Relaxed structures from a DFT study of these cases:
- a Se vacancy with added 2 F near the interface of amorphous HfO2 on monolayer WSe2
- a Se vacancy near the interface of amorphous HfO2 on monolayer WSe2

They can include metastable forms and reference structures, such as a clean host or a free molecule. Learned potentials proposed many of the starting structures, and made any amorphous part.

A periodic cell (F2H8Hf50O104Se31W16, charge -3, net moment 1 μB), relaxed in r2SCAN+rVV10:
211
Lattice="13.1978 0 0 0 11.4296 0 0 0 20.1295" pbc="T T T"
Se 8.724 0.671 1.33
Se 5.234 0.644 1.429
Se 6.959 3.527 1.386
Se 6.968 9.241 1.427
Se 1.908 0.624 1.529
Se 11.932 0.668 1.514
Se 0.362 3.516 1.514
Se 10.321 3.521 1.472
Se 5.236 6.352 1.513
Se 8.6 6.376 1.451
Se 11.934 6.354 1.522
Se 0.341 9.204 1.539
Se 10.284 9.22 1.49
Se 3.565 9.259 1.536
Se 3.647 3.409 1.592
Se 1.983 6.362 1.566
W 7.046 11.249 2.928
W 5.485 2.477 3.113
W 8.621 2.547 3.053
W 6.96 5.383 3.109
W 10.252 5.422 3.139
W 5.275 8.329 3.118
W 8.597 8.285 3.104
W 10.251 11.15 3.12
W 1.914 2.491 3.22
W 11.915 2.572 3.183
W 0.339 5.392 3.215
W 3.619 5.389 3.185
W 1.994 8.275 3.229
W 11.891 8.254 3.185
W 0.311 11.105 3.22
W 3.531 11.147 3.183
F 4.725 0.82 4.449
Se 8.55 0.68 4.738
Se 6.926 9.408 4.69
Se 11.837 0.658 4.849
Se 3.719 3.404 4.769
Se 7.028 3.462 4.798
Se 10.208 3.506 4.784
Se 5.317 6.386 4.752
Se 8.569 6.384 4.775
Se 10.207 9.241 4.803
Se 1.931 0.614 4.9
Se 0.322 3.506 4.901
Se 1.994 6.344 4.871
Se 11.862 6.354 4.858
Se 0.317 9.196 4.885
Se 3.686 9.261 4.86
F 6.256 0.639 6.408
H 3.003 5.853 6.971
H 5.906 6.632 7.008
O 5.482 3.432 7.298
H 8.512 7.118 7.289
H 0.405 0.339 7.5
O 3.567 6.105 7.717
O 0.157 10.855 7.722
O 0.981 2.068 7.771
O 10.985 2.54 7.822
O 6.191 6.32 7.883
Hf 6.006 1.647 8.008
O 8.444 7.76 8.012
O 2.846 9.377 8.205
O 4.04 0.937 8.308
O 13.114 5.026 8.522
O 8.029 1.377 8.57
Hf 12.723 3.136 8.609
O 1.065 7.668 8.551
Hf 5.059 4.688 8.723
O 11.967 8.646 8.932
Hf 2.439 1.892 9.08
O 3.213 3.787 9.14
O 10.713 6.391 9.068
Hf 3.017 7.508 9.106
Hf 0.695 9.653 9.112
O 6.032 11.18 9.138
Hf 10.048 8.257 9.34
Hf 4.082 10.49 9.314
Hf 9.959 2.037 9.353
O 5.032 8.519 9.355
Hf 6.856 7.509 9.472
O 8.809 3.76 9.645
Hf 12.773 6.683 9.574
O 9.921 11.241 9.731
O 5.845 2.99 9.763
O 2.118 11.393 9.81
O 8.161 9.214 9.899
Hf 7.843 11.253 9.942
O 11.871 1.346 10.177
O 0.896 2.947 10.225
O 6.522 5.576 10.191
O 4.063 6.014 10.244
O 11.328 3.636 10.351
Hf 9.953 5.183 10.646
O 1.638 6.237 10.611
O 2.29 9.031 10.629
O 8.853 7.04 10.773
O 13.1 10.566 10.933
Hf 7.322 3.288 11.03
Hf 2.425 4.379 10.978
O 3.204 2.084 11.132
O 8.404 1.438 11.182
O 13.15 8.026 11.208
O 10.539 9 11.249
Hf 11.225 11.139 11.297
O 11.623 6.057 11.429
O 4.26 10.749 11.4
O 6.42 7.864 11.608
O 7.075 10.495 11.743
Hf 12.693 2.67 11.776
Hf 1.746 10.98 11.849
Hf 5.27 6.072 11.891
Hf 1.754 7.737 12.139
Hf 8.479 8.761 12.095
O 8.922 4.325 12.173
O 6.301 1.919 12.371
O 0.934 4.228 12.382
O 3.821 4.645 12.389
Hf 4.398 1.288 12.455
O 6.403 4.468 12.5
O 3.848 7.797 12.486
O 11.242 1.308 12.61
Hf 5.31 9.376 12.624
O 0.768 1.224 12.653
Hf 11.733 7.657 12.672
O 9.38 10.651 12.915
Hf 7.654 0.52 13.177
O 1.405 9.479 13.17
O 11.818 3.723 13.322
O 2.964 0.161 13.395
O 9.778 8.056 13.541
O 0.465 7.092 13.607
O 7.2 8.939 13.748
O 11.969 9.491 13.74
O 5.607 11.288 13.657
O 8.596 2.238 13.862
Hf 7.86 4.212 13.947
O 3.682 2.471 14.011
Hf 0.072 5.042 14.115
O 7.998 6.216 14.126
O 5.256 6.291 14.07
Hf 10.58 2.399 14.208
O 11.465 6.195 14.173
Hf 4.257 4.358 14.432
Hf 1.859 1.51 14.478
O 2.66 5.609 14.542
O 4.843 8.993 14.633
O 0.674 3.099 14.82
Hf 10.271 9.971 14.792
O 10.549 0.565 15.092
O 6.214 3.846 15.059
Hf 6.657 7.537 15.111
Hf 0.369 9.32 15.124
O 7.679 0.011 15.169
O 9.621 4.263 15.158
Hf 9.772 6.477 15.181
Hf 3.526 7.297 15.224
O 1.167 11.241 15.448
Hf 5.609 10.74 15.606
O 2.208 8.683 15.762
O 10.167 8.307 16.006
O 11.484 2.603 16.088
O 13.169 5.135 16.124
O 11.947 10.143 16.199
O 5.194 7.107 16.41
O 2.258 2.079 16.485
O 4.187 3.998 16.539
O 7.948 6.83 16.474
O 13.139 7.831 16.618
O 6.662 9.36 16.628
O 6.024 1.141 16.71
O 3.975 11.091 16.808
O 8.085 2.87 16.882
Hf 0.222 3.196 16.892
Hf 11.397 0.569 17.042
Hf 8.218 0.789 17.038
O 2.947 6.536 17.016
O 9.554 10.661 16.966
Hf 6.147 3.372 17.062
O 10.212 5.834 17.115
Hf 10.082 3.73 17.25
Hf 1.914 0.119 17.403
O 0.051 1.166 17.592
Hf 12.399 6.147 17.814
Hf 1.713 7.964 17.797
O 9.939 1.66 17.919
Hf 10.609 8.994 17.874
O 6.427 5.112 18.033
Hf 3.166 3.115 18.11
O 11.892 4.111 18.131
Hf 4.697 6.418 18.21
O 1.378 9.904 18.258
O 1.369 3.753 18.377
Hf 8.107 6.399 18.361
Hf 5.014 0.516 18.498
O 7.258 0.025 18.612
O 8.796 8.386 18.632
Hf 6.96 9.398 18.637
O 5.174 2.598 18.663
O 3.057 1.124 18.79
O 0.804 6.583 18.84
O 11.389 7.533 18.821
O 11.469 10.675 18.761
O 8.978 4.554 18.903
O 6.404 7.449 18.894
O 3.595 8.018 18.905
O 3.563 4.962 19.135
H 4.076 8.862 19.138
O 5.136 10.047 19.098
H 12.313 10.601 19.228
H 2.654 5.287 19.295
H 8.49 3.983 19.517

A periodic cell (F2H8Hf50O104Se31W16, charge -2), relaxed in r2SCAN+rVV10:
211
Lattice="13.1978 0 0 0 11.4296 0 0 0 20.1295" pbc="T T T"
Se 5.225 0.745 1.327
Se 1.909 0.694 1.5
Se 8.552 0.688 1.516
Se 11.881 0.724 1.532
Se 3.606 3.52 1.536
Se 0.323 3.563 1.546
Se 6.906 3.571 1.454
Se 10.274 3.562 1.506
Se 5.219 6.417 1.471
Se 8.599 6.468 1.476
Se 0.307 9.268 1.546
Se 3.535 9.275 1.465
Se 10.257 9.304 1.525
Se 6.958 9.363 1.503
Se 1.956 6.404 1.562
Se 11.903 6.413 1.553
W 3.683 11.18 3.011
W 5.299 2.521 3.119
W 8.582 2.635 3.124
W 6.921 5.508 3.101
W 5.236 8.365 3.086
W 6.735 11.303 3.12
W 1.97 2.577 3.197
W 11.875 2.609 3.215
W 3.625 5.447 3.181
W 0.323 5.454 3.229
W 10.226 5.47 3.17
W 1.972 8.332 3.199
W 11.867 8.321 3.212
W 8.593 8.37 3.16
W 0.31 11.177 3.209
W 10.245 11.197 3.188
F 5.639 1.128 4.639
Se 6.932 3.596 4.742
Se 2.098 0.654 4.812
Se 8.498 0.725 4.774
Se 3.669 3.489 4.821
Se 10.19 3.569 4.843
Se 8.547 6.447 4.793
Se 5.283 6.472 4.757
Se 3.688 9.377 4.801
Se 6.853 9.377 4.768
Se 11.873 0.713 4.893
Se 0.336 3.543 4.886
Se 1.991 6.42 4.862
Se 11.851 6.411 4.882
Se 0.329 9.272 4.878
Se 10.204 9.302 4.867
F 6.254 0.155 6.727
H 2.921 5.771 7.021
H 5.849 6.622 7.032
O 5.466 3.35 7.282
H 8.496 7.067 7.301
H 0.391 0.332 7.507
O 3.553 6.07 7.689
O 0.142 10.847 7.725
O 0.961 2.075 7.768
O 10.997 2.487 7.846
O 6.17 6.273 7.879
Hf 5.99 1.567 8.021
O 8.418 7.733 8
O 2.836 9.359 8.184
O 3.997 0.901 8.273
O 13.104 5.03 8.496
O 1.052 7.655 8.545
O 8.028 1.327 8.563
Hf 12.714 3.148 8.629
Hf 5.048 4.632 8.713
O 11.951 8.634 8.922
O 10.691 6.387 9.043
Hf 2.422 1.872 9.072
O 3.195 3.768 9.141
Hf 3.011 7.495 9.079
Hf 0.676 9.64 9.119
Hf 10.024 8.258 9.326
O 5.033 8.52 9.323
Hf 4.047 10.476 9.327
Hf 9.953 1.994 9.376
O 5.96 11.28 9.351
Hf 6.839 7.476 9.465
O 8.802 3.723 9.629
Hf 12.748 6.681 9.562
O 5.831 2.943 9.742
O 9.928 11.196 9.764
O 2.096 11.375 9.804
O 8.125 9.196 9.873
Hf 7.839 11.234 9.959
O 0.872 2.92 10.24
O 6.521 5.515 10.188
O 4.078 6.015 10.209
O 11.808 1.332 10.289
O 11.329 3.636 10.35
Hf 9.935 5.169 10.611
O 1.636 6.224 10.606
O 2.285 9.015 10.609
O 8.819 7.024 10.744
O 13.093 10.559 10.946
Hf 7.301 3.28 11.015
Hf 2.389 4.364 10.98
O 3.192 2.042 11.12
O 8.42 1.424 11.182
O 13.14 8.017 11.193
O 10.515 8.963 11.239
O 11.592 6.06 11.409
O 4.205 10.707 11.428
Hf 11.208 11.093 11.366
O 6.397 7.838 11.589
Hf 12.667 2.645 11.813
O 7.09 10.459 11.762
Hf 1.748 10.99 11.848
Hf 5.251 6.05 11.873
O 8.891 4.331 12.14
Hf 1.743 7.728 12.122
Hf 8.458 8.723 12.085
O 6.301 1.892 12.34
Hf 4.4 1.261 12.439
O 0.907 4.226 12.387
O 3.786 4.651 12.376
O 6.359 4.433 12.51
O 3.83 7.78 12.475
Hf 5.29 9.348 12.624
O 0.783 1.232 12.664
Hf 11.717 7.647 12.659
O 11.283 1.237 12.752
O 9.396 10.652 12.903
Hf 7.655 0.51 13.16
O 1.389 9.483 13.165
O 11.8 3.71 13.347
O 2.964 0.158 13.407
O 9.764 8.036 13.52
O 0.46 7.087 13.6
O 5.614 11.277 13.649
O 7.171 8.901 13.735
O 11.929 9.523 13.68
O 8.572 2.24 13.844
Hf 7.866 4.215 13.922
O 3.7 2.466 13.988
Hf 0.061 5.041 14.127
O 7.999 6.215 14.1
O 5.247 6.288 14.056
O 11.464 6.191 14.164
Hf 10.552 2.396 14.255
Hf 4.29 4.348 14.414
Hf 1.882 1.525 14.473
O 2.678 5.579 14.571
O 4.81 8.982 14.638
O 0.692 3.121 14.838
Hf 10.244 10.022 14.787
O 6.247 3.865 15.065
O 9.623 4.259 15.148
Hf 6.653 7.509 15.1
Hf 0.348 9.386 15.07
O 7.72 11.332 15.142
Hf 9.771 6.485 15.161
Hf 3.507 7.271 15.24
O 10.257 0.638 15.294
O 1.208 11.238 15.451
Hf 5.634 10.714 15.585
O 2.095 8.602 15.76
O 10.162 8.343 15.954
O 11.514 2.594 16.103
O 11.932 10.284 16.058
O 13.172 5.178 16.151
O 5.194 7.078 16.402
O 2.287 2.081 16.479
O 4.224 3.982 16.517
O 7.965 6.811 16.452
O 6.074 1.139 16.643
O 6.688 9.32 16.601
O 12.938 7.992 16.777
O 4.008 11.074 16.802
O 8.136 2.863 16.877
Hf 0.249 3.212 16.899
Hf 8.309 0.781 16.951
Hf 11.409 0.575 17.141
Hf 6.199 3.395 17.059
O 10.24 5.835 17.093
O 2.947 6.561 17.053
O 9.61 10.614 17.178
Hf 10.103 3.73 17.257
Hf 1.958 0.141 17.408
O 0.091 1.185 17.603
Hf 1.696 7.998 17.806
Hf 10.786 8.921 17.807
Hf 12.387 6.124 17.883
O 9.977 1.688 17.993
O 6.45 5.132 18.046
Hf 3.215 3.121 18.082
O 11.912 4.099 18.163
Hf 4.735 6.469 18.226
Hf 8.161 6.427 18.345
O 1.393 9.941 18.296
Hf 5.092 0.518 18.439
O 1.417 3.767 18.372
O 7.309 0.054 18.542
O 5.224 2.601 18.642
O 8.875 8.367 18.596
Hf 7.085 9.429 18.568
O 11.731 10.556 18.718
O 3.12 1.134 18.777
O 9.007 4.571 18.913
O 0.817 6.61 18.859
O 11.309 7.429 18.916
O 6.462 7.493 18.897
O 3.621 8.097 18.858
H 12.665 10.433 18.967
O 3.604 4.982 19.116
H 4.129 8.932 19.08
O 5.242 10.069 19.096
H 2.682 5.296 19.216
H 8.494 3.983 19.485

A periodic cell (F2H8Hf50O104Se31W16, charge -2), relaxed in r2SCAN+rVV10:
211
Lattice="13.1978 0 0 0 11.4296 0 0 0 20.1295" pbc="T T T"
Se 8.727 0.657 1.342
Se 5.289 0.635 1.387
Se 7.009 9.209 1.416
Se 1.98 0.632 1.539
Se 11.958 0.662 1.5
Se 0.375 3.517 1.521
Se 6.913 3.473 1.46
Se 10.321 3.509 1.472
Se 8.61 6.348 1.466
Se 11.946 6.346 1.53
Se 5.261 6.355 1.501
Se 0.373 9.21 1.537
Se 10.309 9.204 1.488
Se 3.608 9.286 1.55
Se 3.664 3.458 1.56
Se 2.002 6.382 1.566
W 7.031 11.195 2.921
W 5.309 2.401 3.149
W 8.641 2.515 3.066
W 6.946 5.388 3.122
W 10.264 5.402 3.149
W 5.319 8.319 3.11
W 8.619 8.269 3.112
W 10.28 11.136 3.115
W 1.988 2.537 3.205
W 11.921 2.554 3.179
W 0.359 5.402 3.214
W 3.643 5.408 3.188
W 2.014 8.296 3.228
W 11.922 8.253 3.187
W 0.343 11.113 3.212
W 3.682 11.211 3.175
F 4.79 0.864 4.59
Se 8.558 0.642 4.726
Se 6.95 9.378 4.708
Se 11.868 0.65 4.848
Se 6.974 3.411 4.751
Se 3.688 3.461 4.822
Se 10.218 3.488 4.797
Se 5.328 6.4 4.766
Se 8.58 6.362 4.784
Se 10.237 9.232 4.806
Se 3.731 9.296 4.839
Se 1.998 0.637 4.866
Se 0.346 3.499 4.878
Se 11.882 6.35 4.862
Se 2.008 6.367 4.868
Se 0.348 9.214 4.887
F 6.336 0.614 6.439
H 5.847 6.635 7.026
H 2.898 5.784 7.054
O 5.451 3.415 7.289
H 8.491 7.081 7.296
H 0.378 0.351 7.516
O 3.539 6.097 7.708
O 0.138 10.859 7.714
O 0.956 2.083 7.773
O 10.993 2.499 7.847
O 6.154 6.303 7.884
Hf 5.99 1.636 8.019
O 8.414 7.742 8
O 2.825 9.374 8.197
O 4.016 0.932 8.292
O 13.102 5.043 8.498
O 8.019 1.362 8.582
Hf 12.708 3.163 8.63
O 1.044 7.67 8.553
Hf 5.031 4.671 8.727
O 11.945 8.645 8.925
Hf 2.417 1.887 9.079
O 3.179 3.785 9.143
O 10.689 6.393 9.052
Hf 2.998 7.508 9.108
Hf 0.668 9.656 9.113
O 6.008 11.18 9.144
Hf 10.019 8.261 9.327
O 5.007 8.513 9.343
Hf 4.062 10.484 9.308
Hf 9.946 2.008 9.374
Hf 6.832 7.49 9.469
O 8.798 3.739 9.635
Hf 12.744 6.691 9.571
O 5.825 2.976 9.753
O 9.907 11.2 9.754
O 2.093 11.389 9.801
O 8.125 9.197 9.882
Hf 7.829 11.235 9.94
O 0.861 2.928 10.243
O 6.502 5.547 10.19
O 4.048 6.011 10.236
O 11.792 1.333 10.289
O 11.323 3.642 10.35
Hf 9.929 5.177 10.623
O 1.618 6.238 10.615
O 2.262 9.031 10.628
O 8.812 7.026 10.749
O 13.076 10.565 10.939
Hf 7.305 3.277 11.021
Hf 2.384 4.374 10.987
O 3.18 2.07 11.126
O 8.409 1.424 11.184
O 13.122 8.023 11.209
O 10.504 8.968 11.241
O 11.589 6.06 11.418
O 4.239 10.738 11.394
Hf 11.189 11.097 11.362
O 6.386 7.847 11.594
O 7.063 10.476 11.738
Hf 12.655 2.65 11.813
Hf 1.725 10.99 11.838
Hf 5.242 6.055 11.884
O 8.89 4.329 12.15
Hf 1.722 7.736 12.137
Hf 8.444 8.73 12.083
O 6.285 1.89 12.331
Hf 4.384 1.273 12.441
O 0.894 4.236 12.39
O 3.78 4.649 12.39
O 6.359 4.437 12.502
O 3.815 7.79 12.475
Hf 5.276 9.357 12.618
O 0.767 1.234 12.662
O 11.264 1.238 12.748
Hf 11.698 7.65 12.667
O 9.373 10.649 12.899
Hf 7.639 0.509 13.155
O 1.369 9.492 13.171
O 2.95 0.153 13.39
O 11.791 3.706 13.354
O 9.744 8.036 13.522
O 0.44 7.105 13.624
O 5.598 11.28 13.649
O 7.151 8.913 13.73
O 11.908 9.525 13.679
O 8.551 2.237 13.842
Hf 7.847 4.214 13.928
O 3.681 2.463 13.999
Hf 0.048 5.042 14.132
O 7.981 6.215 14.097
O 5.229 6.286 14.061
O 11.447 6.187 14.166
Hf 10.534 2.392 14.252
Hf 4.263 4.349 14.428
Hf 1.865 1.515 14.471
O 2.655 5.587 14.574
O 4.791 8.982 14.635
O 0.687 3.119 14.838
Hf 10.222 10.015 14.79
O 6.221 3.857 15.064
O 9.606 4.253 15.149
Hf 6.637 7.513 15.101
Hf 0.33 9.372 15.07
O 7.707 11.328 15.139
Hf 9.752 6.476 15.163
Hf 3.49 7.277 15.246
O 10.247 0.63 15.285
O 1.191 11.229 15.446
Hf 5.622 10.708 15.583
O 2.077 8.601 15.775
O 10.148 8.331 15.954
O 11.499 2.583 16.099
O 11.917 10.269 16.058
O 13.155 5.169 16.155
O 7.944 6.795 16.447
O 5.177 7.077 16.404
O 2.271 2.067 16.481
O 4.202 3.973 16.528
O 6.055 1.12 16.648
O 6.679 9.308 16.589
O 12.918 7.979 16.791
O 3.991 11.058 16.802
O 8.116 2.846 16.869
Hf 0.234 3.199 16.897
Hf 8.291 0.765 16.956
Hf 11.393 0.562 17.134
Hf 6.178 3.372 17.059
O 10.216 5.823 17.098
O 2.933 6.558 17.058
O 9.595 10.598 17.166
Hf 10.086 3.714 17.256
Hf 1.94 0.125 17.403
O 0.074 1.172 17.601
Hf 1.679 7.986 17.822
Hf 10.777 8.903 17.807
Hf 12.372 6.107 17.892
O 9.959 1.673 17.987
O 6.431 5.109 18.041
Hf 3.197 3.103 18.092
O 11.894 4.082 18.162
Hf 4.718 6.448 18.225
Hf 8.146 6.402 18.339
O 1.376 9.931 18.304
Hf 5.066 0.49 18.444
O 1.4 3.754 18.372
O 7.289 0.033 18.545
O 5.207 2.574 18.645
O 8.862 8.341 18.586
Hf 7.072 9.403 18.564
O 11.713 10.544 18.713
O 3.097 1.114 18.779
O 8.987 4.542 18.907
O 0.803 6.591 18.867
O 11.295 7.413 18.922
O 6.444 7.468 18.877
O 3.594 8.061 18.904
H 12.647 10.424 18.961
O 3.59 4.962 19.128
H 4.103 8.895 19.119
O 5.228 10.041 19.091
H 2.669 5.279 19.231
H 8.478 3.96 19.49

A periodic cell (F2H8Hf50O104Se31W16, charge -1, net moment 1 μB), relaxed in r2SCAN+rVV10:
211
Lattice="13.1978 0 0 0 11.4296 0 0 0 20.1295" pbc="T T T"
Se 8.61 0.643 1.448
Se 5.213 0.651 1.443
Se 6.916 3.521 1.432
Se 1.869 0.653 1.466
Se 11.875 0.657 1.527
Se 0.32 3.505 1.541
Se 3.6 3.477 1.52
Se 10.27 3.506 1.504
Se 11.898 6.349 1.544
Se 5.227 6.363 1.508
Se 8.589 6.398 1.492
Se 0.31 9.202 1.543
Se 3.551 9.179 1.467
Se 10.251 9.227 1.525
Se 6.96 9.27 1.488
Se 1.956 6.339 1.56
W 3.521 11.081 3.033
W 5.304 2.554 3.102
W 8.572 2.554 3.113
W 6.928 5.412 3.123
W 5.259 8.325 3.12
W 6.929 11.201 3.093
W 1.976 2.519 3.194
W 11.872 2.544 3.206
W 0.316 5.396 3.224
W 3.608 5.372 3.191
W 10.226 5.411 3.171
W 1.977 8.258 3.204
W 8.571 8.305 3.168
W 11.868 8.253 3.207
W 0.307 11.123 3.205
W 10.227 11.142 3.178
F 5.548 0.849 4.293
Se 2.036 0.611 4.841
Se 8.55 0.673 4.799
Se 3.665 3.425 4.835
Se 6.933 3.499 4.772
Se 10.186 3.502 4.832
Se 5.28 6.397 4.766
Se 8.55 6.375 4.804
Se 3.66 9.295 4.819
Se 6.886 9.319 4.789
Se 11.862 0.646 4.879
Se 0.329 3.484 4.876
Se 11.85 6.348 4.883
Se 1.978 6.35 4.869
Se 0.324 9.21 4.874
Se 10.208 9.236 4.858
F 6.255 0.523 6.505
H 5.804 6.675 7.042
H 2.816 5.695 7.186
O 5.458 3.418 7.286
H 8.505 7.054 7.327
H 0.391 0.362 7.525
O 3.534 6.096 7.693
O 0.148 10.866 7.705
O 0.96 2.101 7.771
O 11.003 2.51 7.846
O 6.141 6.325 7.88
Hf 5.989 1.644 8.047
O 8.421 7.744 8
O 2.839 9.389 8.185
O 4.013 0.947 8.297
O 13.114 5.062 8.48
O 1.055 7.686 8.549
O 8.024 1.37 8.57
Hf 12.715 3.184 8.634
Hf 5.036 4.684 8.729
O 11.954 8.658 8.921
O 10.697 6.408 9.046
Hf 2.417 1.903 9.084
O 3.183 3.803 9.14
Hf 3.01 7.527 9.102
Hf 0.673 9.669 9.116
O 6.003 11.214 9.191
Hf 10.028 8.277 9.329
O 5.016 8.53 9.336
Hf 4.06 10.5 9.315
Hf 9.956 2.023 9.379
Hf 6.838 7.506 9.471
O 8.806 3.753 9.631
Hf 12.754 6.706 9.566
O 5.826 2.989 9.757
O 9.92 11.217 9.757
O 2.094 11.403 9.8
O 8.132 9.213 9.872
Hf 7.842 11.25 9.943
O 0.866 2.948 10.245
O 6.515 5.556 10.183
O 4.062 6.029 10.232
O 11.793 1.355 10.305
O 11.336 3.664 10.347
Hf 9.939 5.195 10.619
O 1.628 6.252 10.612
O 2.282 9.045 10.616
O 8.822 7.044 10.75
O 13.087 10.587 10.942
Hf 7.314 3.3 11.021
Hf 2.393 4.39 10.992
O 3.184 2.083 11.127
O 8.422 1.445 11.179
O 13.136 8.045 11.2
O 10.514 8.986 11.24
O 11.599 6.082 11.413
O 4.237 10.753 11.402
Hf 11.199 11.113 11.372
O 6.396 7.864 11.589
O 7.083 10.491 11.741
Hf 12.664 2.67 11.822
Hf 1.737 11.02 11.841
Hf 5.253 6.071 11.882
O 8.902 4.343 12.145
Hf 1.735 7.756 12.129
Hf 8.458 8.746 12.083
O 6.3 1.913 12.331
Hf 4.397 1.293 12.44
O 0.907 4.253 12.396
O 3.794 4.664 12.389
O 6.374 4.458 12.505
O 3.825 7.806 12.475
Hf 5.285 9.374 12.614
O 0.781 1.258 12.671
Hf 11.714 7.669 12.663
O 11.283 1.251 12.77
O 9.391 10.672 12.9
Hf 7.654 0.531 13.151
O 1.382 9.516 13.167
O 2.964 0.178 13.395
O 11.807 3.726 13.364
O 9.76 8.057 13.521
O 0.458 7.122 13.617
O 5.614 11.301 13.641
O 7.162 8.93 13.727
O 11.922 9.55 13.673
O 8.569 2.256 13.846
Hf 7.868 4.233 13.926
O 3.701 2.483 14.002
Hf 0.067 5.064 14.139
O 8.003 6.235 14.093
O 5.243 6.306 14.054
O 11.466 6.21 14.169
Hf 10.55 2.411 14.263
Hf 4.285 4.367 14.427
Hf 1.885 1.542 14.476
O 2.673 5.6 14.575
O 4.802 9.004 14.632
Hf 10.24 10.043 14.787
O 0.708 3.146 14.853
O 6.245 3.883 15.068
Hf 6.652 7.526 15.086
Hf 0.347 9.41 15.059
O 7.722 11.336 15.135
O 9.625 4.276 15.156
Hf 9.771 6.502 15.161
Hf 3.501 7.295 15.239
O 10.23 0.661 15.321
O 1.218 11.252 15.456
Hf 5.641 10.728 15.569
O 2.076 8.611 15.771
O 10.161 8.362 15.951
O 11.934 10.313 16.045
O 11.523 2.603 16.111
O 13.172 5.198 16.168
O 7.96 6.825 16.442
O 5.194 7.093 16.393
O 2.297 2.088 16.491
O 4.228 3.995 16.533
O 6.079 1.147 16.637
O 6.692 9.326 16.584
O 12.907 8.019 16.814
O 4.02 11.079 16.807
Hf 8.324 0.788 16.94
O 8.143 2.87 16.88
Hf 0.255 3.228 16.909
Hf 6.203 3.393 17.058
O 10.23 5.854 17.106
O 2.947 6.576 17.054
Hf 11.413 0.585 17.154
O 9.619 10.616 17.202
Hf 10.109 3.739 17.261
Hf 1.958 0.151 17.414
O 0.098 1.196 17.614
Hf 1.696 8.011 17.814
Hf 10.815 8.921 17.8
Hf 12.386 6.135 17.904
O 9.983 1.702 18.006
O 6.457 5.132 18.045
Hf 3.223 3.123 18.092
O 11.914 4.11 18.176
Hf 4.743 6.472 18.21
Hf 8.171 6.428 18.327
O 1.399 9.954 18.317
Hf 5.097 0.509 18.423
O 1.426 3.768 18.389
O 7.313 0.056 18.533
Hf 7.103 9.428 18.535
O 8.883 8.362 18.599
O 5.237 2.59 18.655
O 11.759 10.553 18.718
O 3.13 1.131 18.791
O 9.013 4.574 18.921
O 0.824 6.621 18.873
O 11.309 7.437 18.944
O 6.465 7.496 18.892
O 3.632 8.106 18.853
H 12.703 10.424 18.93
O 3.615 4.991 19.126
H 4.149 8.937 19.071
O 5.266 10.075 19.118
H 2.69 5.304 19.205
H 8.474 3.976 19.457
